Relaxed structures: SrZr0.75Sn0.25O3/KNbO3 on SrZr0.75Sn0.25O3(001)

Each layer is strained to the substrate's lattice, and an alloy is one ordered cell. In a superlattice, the layers' middles were held while the interfaces relaxed.

A superlattice of the two layers (K11Nb11O72Sn3Sr13Zr10), relaxed in r2SCAN:
120
Lattice="5.79 0 0 0 5.79 0 0.0112 0.0136 48.3895" pbc="T T T"
K 2.895 0.083 1.99
O 2.819 2.847 2.036
K 5.779 2.972 1.993
O 0.085 5.765 1.955
O 4.385 1.412 3.941
O 4.313 4.321 3.942
Nb 0.01 0.199 3.974
O 1.413 1.419 3.995
Nb 2.885 3.108 3.958
O 1.471 4.328 3.996
O 5.778 5.768 5.943
K 2.9 0.056 5.973
O 2.906 2.864 5.955
K 5.784 2.948 5.972
O 1.448 1.447 7.923
O 4.343 1.448 7.923
Nb 2.895 2.895 7.923
O 1.447 4.342 7.923
O 4.342 4.343 7.923
Nb 5.79 5.79 7.923
O 2.895 2.895 9.903
K 5.79 2.895 9.903
K 2.895 5.79 9.903
O 5.79 5.79 9.903
O 1.448 1.447 11.884
O 4.343 1.448 11.884
Nb 2.895 2.895 11.884
O 1.447 4.342 11.884
O 4.342 4.343 11.884
Nb 5.79 5.79 11.884
O 2.895 2.895 13.865
K 5.79 2.895 13.865
K 2.895 5.79 13.865
O 5.79 5.79 13.865
O 1.41 1.415 15.838
Nb 3.085 2.897 15.849
O 1.41 4.374 15.834
Nb 0.193 5.789 15.844
O 4.308 1.48 15.859
O 4.307 4.313 15.855
K 0.106 2.897 17.818
O 2.799 2.902 17.81
K 2.992 5.794 17.792
O 5.771 5.78 17.828
O 4.315 1.475 19.728
Nb 0.177 0.007 19.807
Nb 3.093 2.906 19.796
O 4.287 4.35 19.767
O 1.455 1.392 19.879
O 1.446 4.396 19.893
O 2.994 2.826 21.721
O 5.555 5.795 21.701
Sr 2.994 0.08 21.801
K 0.061 2.929 21.807
O 1.758 4.63 23.598
O 1.268 1.648 23.744
Zr 0.057 5.766 23.85
Zr 2.884 2.89 23.874
O 4.151 1.237 24.025
O 4.555 4.156 24.11
O 0.372 0.043 25.889
Sr 5.768 2.749 25.879
O 2.53 3.005 25.915
Sr 2.936 5.658 25.863
O 4.176 1.297 27.621
O 4.514 4.165 27.647
Sn 2.908 2.905 27.939
Zr 5.795 5.791 27.934
O 1.302 1.627 28.217
O 1.634 4.505 28.241
Sr 2.875 0.165 29.953
O 3.309 2.803 29.964
Sr 0.041 3.051 29.952
O 5.385 5.707 29.975
O 1.226 1.68 31.717
O 1.678 4.573 31.721
Zr 2.899 2.9 32.019
Zr 5.794 5.795 32.019
O 4.121 1.227 32.318
O 4.573 4.121 32.322
O 0.415 0.103 34.069
Sr 5.76 2.747 34.08
O 2.492 2.988 34.082
Sr 2.927 5.637 34.084
O 4.171 1.297 35.811
O 4.504 4.175 35.803
Sn 2.901 2.902 36.112
Zr 5.796 5.797 36.112
O 1.298 1.63 36.421
O 1.631 4.508 36.413
Sr 2.875 0.167 38.14
O 3.31 2.817 38.142
Sr 0.042 3.057 38.143
O 5.387 5.702 38.155
O 1.229 1.682 39.908
O 1.683 4.577 39.909
Zr 2.906 2.903 40.199
Zr 5.795 5.798 40.201
O 4.121 1.226 40.5
O 4.582 4.118 40.505
O 0.4 0.1 42.256
Sr 5.766 2.747 42.277
O 2.513 2.993 42.262
Sr 2.925 5.638 42.275
O 4.14 1.264 44.039
O 4.532 4.146 44.051
Sn 2.886 2.896 44.286
Zr 0.023 5.793 44.296
O 1.249 1.674 44.559
O 1.669 4.548 44.56
O 3.211 2.831 46.308
Sr 2.908 0.108 46.363
Sr 5.779 2.994 46.371
O 5.517 5.767 46.366
O 1.421 1.414 48.119
O 1.418 4.394 48.106
Nb 5.764 0.064 48.379
O 4.415 1.442 48.384
Zr 2.897 2.966 48.356
O 4.38 4.409 48.372
